Relaxed structures: amorphous Ta64Si19Ti17 oxide

A learned potential made each cell by melting and quenching, and DFT then relaxed it at 0 K.

A cell of the glass, with its volume free (O72Si6Ta20Ti5), relaxed in r2SCAN+rVV10:
103
Lattice="11.3064 0 0 0 11.3064 0 0 0 11.3064" pbc="T T T"
O 1.865 6.011 0.01
Ta 0.3 0.947 0.123
O 4.583 6.879 0.22
O 1.352 2.561 0.263
O 4.09 3.336 0.293
Ta 8.095 2.093 0.502
O 4.476 0.804 0.713
Ta 0.136 5.756 0.703
O 7.483 7.12 0.744
O 2.132 0.294 0.785
O 2.626 8.792 0.814
Ti 2.942 2.082 0.974
Si 5.46 3.797 0.987
O 10.978 10.659 0.989
Ta 2.999 6.988 1.333
Ta 3.594 10.337 1.309
O 6.509 2.696 1.497
O 8.245 0.594 1.601
O 9.04 3.429 1.637
Ti 9.313 10.376 1.587
O 9.262 8.47 1.776
O 0.466 4.244 2.023
O 1.013 7.093 2.046
O 10.086 6.073 2.307
O 5.207 9.865 2.258
O 5.102 4.578 2.383
O 2.784 5.388 2.424
Ti 8.196 7.033 2.572
O 10.877 1.588 2.677
O 2.787 2.501 2.763
Ti 10.28 3.299 2.881
O 4.064 7.61 2.857
O 2.698 10.451 3.062
O 6.722 7.871 3.199
O 7.72 5.309 3.284
Si 5.279 8.605 3.282
Ta 1.982 4.069 3.423
Ta 11.131 7.32 3.549
O 9.555 10.623 3.467
O 0.469 9.062 3.659
Ta 6.185 4.508 3.899
O 9.214 7.383 4.241
Si 1.623 10.074 4.201
Ta 10.264 0.709 4.397
O 0.335 3.684 4.415
O 9.466 2.568 4.526
O 0.718 0.031 4.738
O 0.804 6.457 4.837
O 5.117 9.146 4.809
O 6.269 2.919 4.939
O 2.77 4.597 5.035
O 5.426 5.681 5.043
O 9.375 5.006 5.512
O 2.366 9.371 5.45
O 8.818 0.192 5.73
Ta 10.52 3.548 6.121
Ta 8.916 6.714 6.12
O 3.638 7.118 6.238
Ti 4.005 9.06 6.189
O 10.115 8.311 6.273
O 10.93 1.63 6.39
Si 5.899 2.714 6.543
Ta 2.12 5.734 6.506
O 4.42 2.035 6.644
O 7.172 6.635 6.666
O 0.711 4.439 6.863
O 4.129 10.71 7.017
Ta 5.198 6.047 7.051
O 6.953 1.653 7.218
O 5.949 4.203 7.17
O 7.761 9.44 7.33
Ta 8.045 0.073 7.372
O 2.053 0.992 7.365
Si 3.667 0.875 7.487
O 3.506 5.076 7.545
O 5.322 8.299 7.587
O 0.447 9.885 7.62
O 1.234 7.051 7.697
Ta 0.292 0.398 7.802
O 9.579 3.62 7.785
O 9.842 6.35 7.805
Ta 10.967 8.082 7.89
O 9.606 0.361 8.303
Si 6.538 9.058 8.364
O 6.298 10.643 8.789
O 5.526 6.102 8.93
O 4.066 1.068 9.078
O 9.829 8.592 9.281
Ta 9.271 4.655 9.392
O 0.652 0.555 9.626
O 6.954 8.264 9.738
O 8.231 6.15 9.915
O 8.266 3.403 10.226
Ta 5.279 0.254 10.268
O 10.749 4.668 10.518
O 6.866 1.196 10.578
Ta 6.186 6.5 10.61
Ta 8.857 8.118 10.93
O 4.618 9.921 10.871
O 9.933 1.654 11.15
O 10.517 7.207 11.238
O 8.544 9.921 11.19
O 6.251 4.759 11.277

A cell of the glass, with its volume free (O72Si6Ta20Ti5), relaxed in r2SCAN+rVV10:
103
Lattice="11.3246 0 0 0 11.3246 0 0 0 11.3246" pbc="T T T"
Ti 7.468 2.276 0.221
O 2.161 7.012 0.185
O 6.904 4.034 0.524
Ta 2.622 5.051 0.559
Ta 2.628 8.778 0.638
O 2.084 10.816 0.737
O 9.031 10.469 1.071
Ti 7.217 5.636 1.241
O 5.798 7.205 1.24
O 3.096 3.414 1.474
O 10.286 3.425 1.541
O 7.627 1.712 1.929
O 0.983 8.982 1.895
O 8.799 5.616 2.014
O 3.37 5.817 2.143
O 0.067 6.424 2.118
O 3.72 8.469 2.072
O 1.322 1.51 2.332
O 9.823 8.476 2.536
Si 9.362 10.031 2.607
Ta 10.484 4.854 2.735
Si 0.024 7.935 2.707
Ti 1.218 11.115 2.652
O 6.163 5.59 2.898
Ti 2.219 2.937 2.982
Ta 4.608 6.993 3.028
O 10.638 10.944 3.105
O 0.896 4.1 3.216
O 2.799 10.7 3.386
Si 7.742 1.947 3.513
O 8.195 10.206 3.696
O 7.342 3.482 3.829
O 9.31 1.77 3.995
O 5.626 8.195 4.151
O 3.01 7.436 4.25
O 0.417 7.926 4.263
O 6.716 1.01 4.352
O 3.158 2.456 4.54
O 9.821 4.931 4.499
O 1.002 0.512 4.721
Ta 6.361 4.829 4.694
O 4.666 5.741 4.708
Ta 10.378 0.658 5.131
Ti 7.379 10.859 5.233
O 2.384 4.783 5.343
Ta 2.749 10.977 5.278
O 4.452 10.152 5.446
O 7.493 6.043 5.498
Si 5.342 8.792 5.645
O 10.565 10.086 5.592
Ta 3.045 6.544 5.846
O 5.36 3.574 5.916
O 8.736 0.233 6.087
Ta 0.079 8.529 6.066
O 1.844 9.622 6.053
O 10.013 7.204 6.187
O 6.718 9.421 6.231
Ta 3.246 3.342 6.26
Ta 9.256 5.487 6.284
O 10.827 1.85 6.53
O 4.521 7.691 6.542
O 3.223 0.989 6.647
O 7.999 3.817 6.645
O 1.493 7.156 6.882
O 10.696 4.465 6.999
O 6.538 1.229 7.241
O 1.654 3.09 7.253
O 3.737 5.14 7.263
Si 0.042 3.067 7.479
Ta 6.525 3.15 7.536
O 0.08 8.92 7.982
O 4.263 2.626 8.095
Si 3.698 1.086 8.218
O 8.707 6.092 8.175
O 6.02 4.73 8.493
O 4.804 0.041 8.783
Ta 4.499 5.804 8.894
O 2.985 7.022 8.931
Ta 1.231 7.762 8.928
O 11.04 2.884 9.04
O 8.281 10.968 9.002
Ta 6.649 0.579 9.093
O 2.358 0.771 9.096
O 7.11 2.472 9.294
O 5.649 7.269 9.251
O 11.277 6.588 9.557
Ta 9.301 6.404 9.86
O 1.667 9.268 10.1
O 10.798 10.836 10.123
O 9.546 8.361 10.278
Ta 1.247 0.043 10.436
O 3.932 4.981 10.506
Ta 9.076 10.103 10.537
O 9.626 4.73 10.562
O 7.125 9.53 10.718
O 7.652 6.691 10.947
Ta 5.979 8.12 10.893
O 6.429 0.86 10.969
O 9.174 1.984 10.966
Ta 10.728 3.126 10.956
O 4.309 8.976 10.962
O 0.662 1.623 11.177
O 0.972 4.382 11.313

A cell of the glass, with its volume free (O72Si6Ta20Ti5), relaxed in r2SCAN+rVV10:
103
Lattice="11.4287 0 0 0 11.4287 0 0 0 11.4287" pbc="T T T"
O 4.884 3.671 0.001
Ta 10.206 10.875 0.007
O 9.351 1.63 0.095
O 7.018 7.924 0.303
Si 7.038 9.54 0.279
O 5.546 1.231 0.447
O 9.599 4.226 0.556
O 0.401 0.147 0.687
Ta 0.754 7.987 0.756
Si 1.048 3.736 1.035
Ti 4.161 2.333 1.241
Si 9.875 2.766 1.212
O 2.596 3.367 1.195
O 4.74 6.553 1.159
O 2.385 6.915 1.235
O 3.12 0.798 1.424
O 0.022 2.53 1.437
O 1.66 9.462 1.64
O 6.885 10.047 1.846
O 9.633 10.797 1.983
Ta 1.671 11.297 2.097
O 0.648 4.859 2.153
O 11.205 7.369 2.214
O 9.093 2.623 2.61
Ta 3.711 6.634 2.777
O 4.844 2.61 2.894
Ta 8.327 10.172 3.101
O 0.479 0.635 3.406
O 6.876 4.202 3.512
O 4.366 5.077 3.552
Ta 0.269 6.054 3.604
O 8.803 8.478 3.625
O 9.485 5.499 3.742
Ti 8.607 3.863 3.846
O 2.039 6.611 3.794
O 4.534 7.943 3.805
Si 5.345 3.812 3.851
O 2.561 10.797 3.863
O 8.278 11.31 4.604
O 7.045 6.928 4.93
O 0.424 4.576 4.968
O 10.934 7.198 4.96
Ta 1.294 0.013 5.054
Ta 9.02 7.027 5.061
O 0.009 9.909 5.136
Ti 5.727 8.066 5.236
O 6.439 9.71 5.213
O 5.278 3.452 5.424
O 1.574 1.928 5.545
O 8.813 3.246 5.519
Ta 1.235 3.607 6.291
O 2.917 4.527 6.336
O 9.072 8.506 6.325
Ta 7.335 11.056 6.363
O 6.669 1.352 6.534
O 9.006 5.71 6.483
O 2.454 10.937 6.538
Ta 10.483 9.698 6.717
O 11.257 0.193 6.852
O 5.294 7.852 7.024
O 10.88 2.964 7.094
Ta 5.446 2.73 7.173
O 3.906 1.693 7.26
Ta 9.032 4.007 7.309
O 8.953 10.876 7.278
O 7.23 3.814 7.767
O 6.225 10.427 7.823
O 2.489 7.14 7.865
O 0.189 8.792 7.884
Ta 2.913 5.335 8.147
Ta 2.844 0.299 8.247
O 1.282 4.479 8.158
Ta 11.06 1.356 8.288
O 4.728 4.372 8.263
O 3.652 9.642 8.374
O 1.456 1.722 8.518
Ta 5.567 8.807 8.634
O 9.342 2.331 8.841
O 9.983 4.858 8.808
Ta 1.968 8.825 8.798
O 5.671 2.204 9.106
O 7.23 7.992 9.123
O 1.486 10.636 9.139
O 10.492 0.184 9.659
O 3.973 0.417 9.711
O 7.554 0.673 9.869
O 4.642 7.777 9.942
Ta 5.894 3.99 9.963
O 3.191 5.46 10.077
Si 8.416 1.963 10.158
O 6.472 5.766 10.23
Ti 5.727 0.547 10.295
Si 7.46 7.035 10.445
O 7.581 3.291 10.533
Ta 10.422 5.273 10.571
O 2.176 8.239 10.552
O 5.916 10.055 10.62
O 8.953 6.528 10.669
O 0.165 6.699 10.855
O 0.567 4.142 10.959
Ti 3.636 6.848 11.131
O 8.481 10.052 11.2
O 11.036 9.228 11.257

A cell of the glass, with its volume free (O67Si5Ta18Ti6), relaxed in r2SCAN+rVV10:
96
Lattice="10.8032 0 0 0 10.8032 0 0 0 10.8032" pbc="T T T"
O 8.888 1.542 0.359
Si 1.735 1.735 0.434
O 3.998 7.06 0.429
O 0.308 7.496 0.476
O 8.903 4.341 0.664
Ta 6.942 1.467 0.774
O 0.556 2.966 0.792
Si 7.951 5.558 1.15
O 2.835 2.871 1.247
Ta 2.02 4.539 1.421
O 1.862 0.508 1.525
O 5.369 0.76 1.488
Ta 9.582 2.782 1.574
O 8.939 6.74 1.639
O 6.082 7.966 1.74
O 7.53 10.326 1.918
O 3.669 9.463 2.003
Ti 5.586 9.793 2.027
O 7.636 2.473 2.304
Ti 3.4 7.334 2.296
Ta 10.565 7.445 2.334
O 7.01 5.077 2.373
O 3.322 5.461 2.357
O 0.583 5.183 2.606
O 9.932 9.195 2.62
O 1.649 7.614 2.667
Si 2.794 10.692 2.669
O 10.226 1.606 2.956
Si 8.453 9.737 3.14
O 9.296 4.047 3.321
O 3.598 1.141 3.379
O 5.595 3.173 3.808
Ta 7.32 3.88 3.832
O 7.823 8.369 3.794
O 4.154 7.502 3.922
O 5.487 9.753 3.876
O 2.199 9.964 3.991
O 9.859 6.711 4.19
O 8.559 0.008 4.333
Ta 10.653 4.853 4.512
Ta 9.853 1.427 4.83
Ta 4.445 2.019 4.803
Si 4.894 8.595 4.857
O 7.446 5.389 5.017
O 8.094 2.488 5.125
O 1.639 5.258 5.119
O 0.058 3.071 5.169
O 0.435 0.261 5.28
Ta 8.116 7.229 5.26
O 5.83 1.103 5.581
O 3.89 3.68 5.601
O 6.113 7.803 5.642
Ta 2.077 10.339 5.854
O 3.872 9.16 6.015
O 3.157 1.146 6.098
O 9.889 5.235 6.309
O 9.13 8.522 6.251
Ti 7.443 1.063 6.553
Ta 2.732 4.824 6.562
O 4.043 6.352 6.64
O 1.533 8.728 6.711
O 9.3 0.945 6.769
O 7.614 6.904 7.258
Ti 5.713 6.847 7.42
O 7.097 10.13 7.432
O 2.071 3.394 7.55
Ti 2.881 7.839 7.565
O 1.427 0.46 7.719
O 7.015 2.241 7.804
O 1.882 6.207 7.817
Ta 9.711 4.37 8.007
Ta 8.651 8.537 8.126
Ti 3.124 1.802 8.164
O 4.34 0.262 8.336
O 4.567 2.986 8.258
O 10.195 2.633 8.416
O 4.818 8.149 8.375
O 7.974 4.466 8.539
Ta 10.604 0.777 8.601
O 5.586 5.44 8.568
O 10.103 7.565 8.738
O 9.46 10.112 8.843
Ta 6.212 3.633 8.886
Ta 5.789 10.092 8.917
O 2.204 8.206 9.223
O 10.634 5.207 9.308
O 7.139 8.38 9.373
Ta 0.922 6.838 9.637
O 6.783 0.536 9.887
O 2.684 1.809 9.866
O 0.528 0.896 10.276
O 1.962 5.459 10.62
O 6.304 3.065 10.666
O 5.263 9.453 10.693
O 6.957 6.057 10.784
Ta 5.717 7.539 10.778

A cell of the glass, with its volume free (O72Si6Ta20Ti5), relaxed in r2SCAN+rVV10:
103
Lattice="11.289 0 0 0 11.289 0 0 0 11.289" pbc="T T T"
O 5.254 5.268 0.005
O 4.782 7.863 0.014
Si 5.816 6.692 0.481
O 8.426 2.76 0.7
O 1.244 6.274 0.688
O 10.925 0.528 1.185
O 8.66 9.016 1.153
Ta 1.902 8.242 1.299
O 3.191 9.648 1.418
O 5.677 2.72 1.506
Ti 11.19 5.257 1.613
O 0.115 8.671 1.6
O 9.756 6.382 1.812
Ta 3.55 2.531 2.059
O 11.212 3.433 2.059
O 3.051 4.175 2.138
O 5.724 6.854 2.107
O 6.084 9.552 2.07
O 7.566 0.666 2.165
Ta 7.577 2.68 2.341
O 1.901 1.592 2.435
O 3.069 7.356 2.425
Ti 9.865 8.085 2.435
Ti 4.472 8.697 2.371
Ta 0.024 1.671 2.603
O 7.332 4.555 2.68
Ta 7.714 10.207 2.745
O 9.672 10.036 3.177
O 0.372 5.653 3.374
O 8.041 7.867 3.374
O 9.264 2.381 3.47
Ta 7.013 6.33 3.559
O 4.389 2.279 3.778
O 1.56 9.722 3.838
O 4.19 9.35 4.031
O 10.747 8.041 4.149
O 11.145 0.655 4.218
O 6.958 2.201 4.334
Ta 11.072 10.038 4.58
O 7.433 10.489 4.563
O 5.644 6.779 4.74
Si 5.473 2.613 4.909
O 7.956 5.537 5.066
Ta 0.414 6.482 5.079
O 1.849 7.56 5.237
O 5.656 4.173 5.287
Ta 2.802 9.331 5.312
Ta 8.794 2.293 5.434
O 2.165 1.991 5.671
O 1.147 4.818 5.9
O 10.547 2.737 6.019
O 9.797 9.981 5.98
Si 6.963 4.765 6.11
O 6.548 8.829 6.094
O 1.058 10.059 6.249
O 8.475 0.782 6.342
O 5.089 1.846 6.283
O 3.489 10.865 6.312
O 10.509 6.771 6.502
O 3.801 8.106 6.463
Ta 7.94 10.105 6.468
O 7.852 3.48 6.565
Ta 5.517 7.438 6.643
Ta 1.03 3.155 6.653
Ta 3.432 1.312 7.025
O 6.357 5.763 7.203
O 8.539 8.562 7.605
O 2.751 3.194 7.75
O 1.422 0.974 8.004
O 6.955 10.749 7.984
Ta 9.89 7.492 8.249
O 0.023 8.77 8.275
Ta 1.099 10.303 8.27
O 0.42 3.436 8.515
O 9.126 5.707 8.531
O 5.479 7.909 8.529
O 2.728 9.588 8.62
O 3.732 1.313 8.935
O 0.316 6.141 9.035
O 3.238 6.751 8.953
O 9.004 3.059 9.126
Ta 10.233 4.428 9.335
Ta 2.318 2.499 9.593
Ta 4.07 8.51 9.605
Si 6.557 10.569 9.557
O 4.995 10.174 9.774
O 6.499 3.13 9.983
O 2.393 4.36 10.139
Ta 1.855 6.164 10.051
O 0.471 10.663 10.072
O 9.546 7.849 10.157
O 7.433 9.386 10.185
O 6.894 0.638 10.342
O 9.597 0.842 10.286
Ti 8.117 1.982 10.323
O 0.883 1.838 10.646
O 2.254 8.104 10.695
Si 11.077 0.626 10.829
Si 8.26 8.304 11.006
Ti 5.277 3.463 11.106
O 10.536 4.649 11.118
O 3.598 2.436 11.259
O 7.321 6.992 11.284

A cell of the glass, with its volume free (O72Si6Ta20Ti5), relaxed in r2SCAN+rVV10:
103
Lattice="11.3784 0 0 0 11.3784 0 0 0 11.3784" pbc="T T T"
O 4.879 9.377 -0.001
Si 6.46 9.813 0.13
Ta 10.172 1.958 0.174
Ti 7.863 6.835 0.39
O 7.335 8.558 0.602
O 8.487 1.486 0.766
O 0.273 6.648 0.775
O 6.51 10.978 1.228
O 3.725 6.777 1.263
Ta 1.9 7.42 1.344
O 7.218 5.385 1.39
O 11.181 2.287 1.647
Ta 6.671 1.424 1.665
O 3.483 4.17 1.995
O 4.778 1.626 2.076
O 9.041 7.059 2.075
O 1.601 9.045 2.109
O 2.032 1.276 2.683
O 7.269 3.027 2.691
Si 7.193 4.636 2.791
Ta 4.025 5.841 2.846
Ta 3.398 2.515 2.899
O 1.994 6.32 2.996
O 5.693 4.973 3.429
O 0.008 11.175 3.429
O 6.896 0.661 3.496
Ta 0.306 1.748 3.542
O 11.046 5.315 3.534
O 4.585 7.645 3.475
Ta 9.781 6.731 3.676
O 1.439 3.455 3.763
O 11.013 8.244 3.801
O 9.971 2.517 3.912
O 8.401 4.945 3.868
Ta 0.951 9.633 3.93
O 2.863 10.285 3.922
O 4.168 2.763 4.572
Ta 1.278 5.184 4.594
Ta 4.096 9.017 4.584
O 3.353 5.307 4.651
O 5.641 9.964 4.776
Ta 8.583 3.14 5.063
O 8.595 7.305 5.052
O 2.173 8.215 5.111
O 8.362 10.018 5.067
Ta 6.998 11.352 5.221
O 0.662 1.45 5.403
Ta 5.01 4.278 5.526
O 6.732 3.561 5.592
O 8.206 1.417 5.662
O 5.658 6.078 5.762
O 11.372 6.298 5.79
O 0.851 10.103 5.863
Ti 8.382 8.607 6.244
O 5.447 0.71 6.334
O 1.557 4.284 6.265
O 4.253 8.191 6.402
O 9.542 3.562 6.553
Ti 1.381 0.402 6.679
Si 5.517 7.218 6.874
O 6.813 8.15 6.993
Ta 2.169 8.796 6.991
O 3.029 10.578 7.013
O 4.14 3.945 7.109
O 2.766 1.639 7.207
O 7.458 10.746 7.264
O 9.749 8.01 7.374
O 1.843 6.857 7.469
Ta 11.132 6.789 7.615
Ti 2.33 3.54 7.689
Ta 4.389 0.77 7.864
O 0.445 0.186 8.141
O 0.503 2.81 8.182
O 10.217 5.268 8.219
O 5.253 6.44 8.234
O 0.639 8.934 8.17
Ta 10.186 3.338 8.438
O 9.021 1.783 8.731
O 3.284 8.367 8.689
Ta 7.938 0.143 8.816
O 6.291 1.467 8.762
O 2.164 4.761 8.979
O 9.53 10.479 9.026
O 4.455 10.741 9.113
O 4.062 2.176 9.283
Ti 2.473 6.536 9.338
O 5.85 4.129 9.526
O 0.445 6.684 9.578
Ta 11.338 10.353 9.589
Si 5.459 5.708 9.667
Si 5.57 2.557 9.821
O 7.046 10.495 10.146
Ta 3.414 9.53 10.177
O 3.965 5.967 10.25
O 1.882 10.542 10.301
O 10.213 3.457 10.407
O 6.636 6.454 10.451
O 9.383 6.698 10.738
O 10.975 8.846 10.748
O 10.957 0.448 10.815
Si 10.887 7.225 10.826
O 2.332 7.928 10.898
O 6.049 2.19 11.313
